Relaxed crystal structures

BeGe2Si3As2 (P-4m2), relaxed in r2SCAN:
{"group": "P-4m2", "cell": {"a": 3.855, "c": 10.839}, "sites": [["Be", "1a", 0, 0, 0], ["As", "2g", 0, 0.5, 0.1101], ["Si", "2f", 0.5, 0.5, 0.242], ["Ge", "2g", 0, 0.5, 0.6294], ["Si", "1d", 0, 0, 0.5]]}

BeGe2Si3As2 (P-4m2), relaxed in HSEsol:
{"group": "P-4m2", "cell": {"a": 3.83, "c": 10.766}, "sites": [["Be", "1a", 0, 0, 0], ["As", "2g", 0, 0.5, 0.1094], ["Si", "2f", 0.5, 0.5, 0.2413], ["Ge", "2g", 0, 0.5, 0.6297], ["Si", "1d", 0, 0, 0.5]]}

Be3SiAs2Te2 (P-4m2), relaxed in r2SCAN:
{"group": "P-4m2", "cell": {"a": 3.875, "c": 11.001}, "sites": [["Si", "1a", 0, 0, 0], ["As", "2g", 0, 0.5, 0.129], ["Be", "2f", 0.5, 0.5, 0.2356], ["Te", "2g", 0, 0.5, 0.6314], ["Be", "1d", 0, 0, 0.5]]}

Be4As2Te (I-4m2), relaxed in r2SCAN:
{"group": "I-4m2", "cell": {"a": 3.786, "c": 16.49}, "sites": [["Be", "2a", 0, 0, 0], ["Be", "2b", 0, 0, 0.5], ["As", "4f", 0, 0.5, 0.0805], ["Be", "4e", 0, 0, 0.1615], ["Te", "2d", 0, 0.5, 0.75]]}

Be3SiAs2Te2 (P-4m2), relaxed in r2SCAN:
{"group": "P-4m2", "cell": {"a": 3.876, "c": 22.003}, "sites": [["Be", "1a", 0, 0, 0], ["As", "2g", 0, 0.5, 0.0541], ["Si", "2f", 0.5, 0.5, 0.1185], ["As", "2g", 0, 0.5, 0.817], ["Be", "2e", 0, 0, 0.2363], ["Te", "2g", 0, 0.5, 0.3028], ["Be", "2f", 0.5, 0.5, 0.3685], ["Te", "2g", 0, 0.5, 0.5658], ["Be", "1d", 0, 0, 0.5]]}

Be3GeAs2Te2 (P-4m2), relaxed in r2SCAN:
{"group": "P-4m2", "cell": {"a": 3.916, "c": 22.065}, "sites": [["Be", "1a", 0, 0, 0], ["As", "2g", 0, 0.5, 0.0526], ["Ge", "2f", 0.5, 0.5, 0.1198], ["As", "2g", 0, 0.5, 0.813], ["Be", "2e", 0, 0, 0.2387], ["Te", "2g", 0, 0.5, 0.3047], ["Be", "2f", 0.5, 0.5, 0.3698], ["Te", "2g", 0, 0.5, 0.5651], ["Be", "1d", 0, 0, 0.5]]}

Be3SiAs2Te2 (P-4m2), relaxed in r2SCAN:
{"group": "P-4m2", "cell": {"a": 3.876, "c": 32.991}, "sites": [["Si", "1a", 0, 0, 0], ["As", "2g", 0, 0.5, 0.0429], ["Be", "2f", 0.5, 0.5, 0.079], ["As", "2g", 0, 0.5, 0.885], ["Si", "2e", 0, 0, 0.1579], ["As", "2g", 0, 0.5, 0.201], ["Be", "2f", 0.5, 0.5, 0.2365], ["Te", "2g", 0, 0.5, 0.7192], ["Be", "2e", 0, 0, 0.3246], ["Te", "2g", 0, 0.5, 0.3685], ["Be", "2f", 0.5, 0.5, 0.4123], ["Te", "2g", 0, 0.5, 0.5438], ["Be", "1d", 0, 0, 0.5]]}

Be3SiAs2Te2 (Cmm2), relaxed in r2SCAN:
{"group": "Cmm2", "cell": {"a": 7.713, "b": 7.779, "c": 5.518}, "sites": [["Si", "2a", 0, 0, 0], ["Be", "2b", 0, 0.5, -0.0076], ["Be", "4c", 0.25, 0.25, 0.4341], ["As", "4d", 0.2595, 0, 0.2259], ["Te", "4e", 0, 0.258, 0.7085]]}
